Relaxed structures: Rh(001) on Si-ended La2SiO5(010) (X1 oxyorthosilicate structure)

The metal film is strained to fit the substrate, and the learned potential PET-MAD placed it. DFT then relaxed the substrate's upper half and the film's two nearest planes, with the rest of the film rigid.

The substrate's slab alone (32 La, 80 O and 16 Si atoms), relaxed in r2SCAN+rVV10:
128
Lattice="4.0787 8.806 0 -9.9839 8.806 0 0 0 32.7471" pbc="T T F"
O 0.144 1.628 5.527
La 0.231 4.058 5.5
O -1.67 5.213 5.527
O -2.809 10.434 5.527
O -7.432 12.05 5.532
O -0.401 12.05 5.532
La -2.722 12.864 5.5
O -4.623 14.02 5.527
La -7.63 9.917 5.811
La -0.599 9.917 5.811
O -5.837 8.275 6.487
O 1.194 8.275 6.487
La -3.097 4.529 7.015
La -6.049 13.335 7.015
O -5.528 5.578 7.095
O 1.504 5.578 7.095
La -1.074 1.136 7.429
La -4.027 9.942 7.429
O -0.82 3.433 7.473
O -3.773 12.239 7.473
Si -5.576 7.134 7.601
Si 1.456 7.134 7.601
O -6.233 10.805 7.805
O 0.798 10.805 7.805
O -8.599 9.812 8.055
O -1.568 9.812 8.055
O -4.171 7.541 8.376
O 2.86 7.541 8.376
O -6.714 7.122 8.813
O 0.318 7.122 8.813
Si -7.418 10.615 8.922
Si -0.386 10.615 8.922
La 0.106 4.657 9.191
O -2.157 5.478 9.228
La -2.847 13.463 9.191
O -5.11 14.284 9.228
O -7.8 12.138 9.354
O -0.769 12.138 9.354
La -1.948 7.829 9.542
La -4.9 16.635 9.542
O -0.716 0.836 10.131
O -3.668 9.642 10.131
O -7.111 9.687 10.206
O -0.08 9.687 10.206
La -5.475 7.848 10.911
La 1.556 7.848 10.911
O -1.085 3.371 11.02
La -3.409 4.504 10.999
O -4.038 12.177 11.02
La -6.362 13.31 10.999
O -5.642 5.478 11.103
O 1.389 5.478 11.103
Si -0.902 1.794 11.424
Si -3.855 10.6 11.424
O -3.276 7.014 11.508
O -6.228 15.82 11.508
O -7.834 7.628 11.762
O -0.803 7.628 11.762
O -5.111 10.017 12.289
O 1.92 10.017 12.289
O 0.327 1.808 12.521
O -2.626 10.614 12.521
Si -2.058 7.032 12.609
Si -5.01 15.838 12.609
O -7.247 12.211 12.947
O -0.216 12.211 12.947
La 0.471 4.35 12.976
O -1.868 5.468 13.023
La -2.482 13.156 12.976
O -4.82 14.274 13.023
La -7.423 9.81 13.055
La -0.392 9.81 13.055
O -5.938 7.897 13.86
O 1.094 7.897 13.86
O -2.345 7.958 13.886
O -5.298 16.764 13.886
La -0.941 1.167 14.703
La -3.893 9.973 14.703
O -0.768 3.549 14.776
La -3.059 4.194 14.816
O -5.195 5.488 14.815
O 1.836 5.488 14.815
O -3.721 12.355 14.776
La -6.011 13 14.816
Si -5.561 7.05 15.172
Si 1.47 7.05 15.172
O -8.556 10.033 15.206
O -1.525 10.033 15.206
O -6.116 10.532 15.393
O 0.916 10.532 15.393
O -4.39 7.837 16.022
O 2.642 7.837 16.022
O -6.755 6.893 16.306
O 0.277 6.893 16.306
La -1.99 7.525 16.281
Si -7.477 10.505 16.305
Si -0.446 10.505 16.305
La -4.943 16.331 16.281
O -2.178 5.231 16.797
O -5.13 14.037 16.797
La 0.272 4.44 16.915
O -7.524 12.023 16.881
O -0.493 12.023 16.881
La -2.68 13.246 16.915
O -0.345 1.969 17.07
O -3.298 10.775 17.07
O -7.605 9.39 17.51
O -0.574 9.39 17.51
O -4.995 5.598 18.442
O 2.036 5.598 18.442
La -5.372 7.945 18.449
La 1.659 7.945 18.449
O -2.672 8.008 18.465
O -5.624 16.814 18.465
La -3.255 4.278 18.613
La -6.208 13.084 18.613
Si -0.644 2.101 18.667
Si -3.597 10.907 18.667
O -0.834 3.717 18.907
O -3.787 12.523 18.907
Si -8.501 8.999 18.97
Si -1.469 8.999 18.97
O -4.953 10.163 19.087
O 2.078 10.163 19.087
O -9.232 10.381 19.453
O -2.2 10.381 19.453
O -7.327 8.275 19.747
O -0.296 8.275 19.747

The strained film alone (68 Rh atoms), relaxed in r2SCAN+rVV10:
68
Lattice="4.0787 8.806 0 -9.9839 8.806 0 0 0 32.7471" pbc="T T F"
Rh -0.094 2.546 22.017
Rh -3.271 4.618 22.017
Rh -0.549 5.136 22.017
Rh 2.172 5.654 22.017
Rh -6.447 6.69 22.017
Rh -3.726 7.208 22.017
Rh -1.004 7.726 22.017
Rh 1.718 8.244 22.017
Rh -9.623 8.762 22.017
Rh -6.902 9.28 22.017
Rh -4.18 9.798 22.017
Rh -1.459 10.316 22.017
Rh 1.263 10.834 22.017
Rh -7.357 11.87 22.017
Rh -4.635 12.388 22.017
Rh -1.914 12.906 22.017
Rh -5.09 14.978 22.017
Rh -1.687 3.583 23.826
Rh 1.034 4.101 23.826
Rh -4.864 5.655 23.826
Rh -2.142 6.173 23.826
Rh 0.579 6.691 23.826
Rh 3.301 7.209 23.826
Rh -8.04 7.727 23.826
Rh -5.318 8.245 23.826
Rh -2.597 8.763 23.826
Rh 0.125 9.281 23.826
Rh 2.846 9.799 23.826
Rh -8.495 10.317 23.826
Rh -5.773 10.835 23.826
Rh -3.052 11.353 23.826
Rh -0.33 11.871 23.826
Rh -6.228 13.425 23.826
Rh -3.507 13.943 23.826
Rh -0.1 2.546 25.703
Rh -3.276 4.618 25.703
Rh -0.555 5.136 25.703
Rh 2.167 5.654 25.703
Rh -6.453 6.69 25.703
Rh -3.731 7.208 25.703
Rh -1.009 7.726 25.703
Rh 1.712 8.244 25.703
Rh -9.629 8.762 25.703
Rh -6.907 9.28 25.703
Rh -4.186 9.798 25.703
Rh -1.464 10.316 25.703
Rh 1.257 10.835 25.703
Rh -7.362 11.87 25.703
Rh -4.641 12.388 25.703
Rh -1.919 12.906 25.703
Rh -5.095 14.979 25.703
Rh -1.688 3.582 27.597
Rh 1.034 4.1 27.597
Rh -4.864 5.654 27.597
Rh -2.143 6.172 27.597
Rh 0.579 6.69 27.597
Rh 3.3 7.208 27.597
Rh -8.041 7.726 27.597
Rh -5.319 8.244 27.597
Rh -2.598 8.762 27.597
Rh 0.124 9.28 27.597
Rh 2.846 9.799 27.597
Rh -8.496 10.316 27.597
Rh -5.774 10.834 27.597
Rh -3.052 11.352 27.597
Rh -0.331 11.87 27.597
Rh -6.229 13.424 27.597
Rh -3.507 13.942 27.597
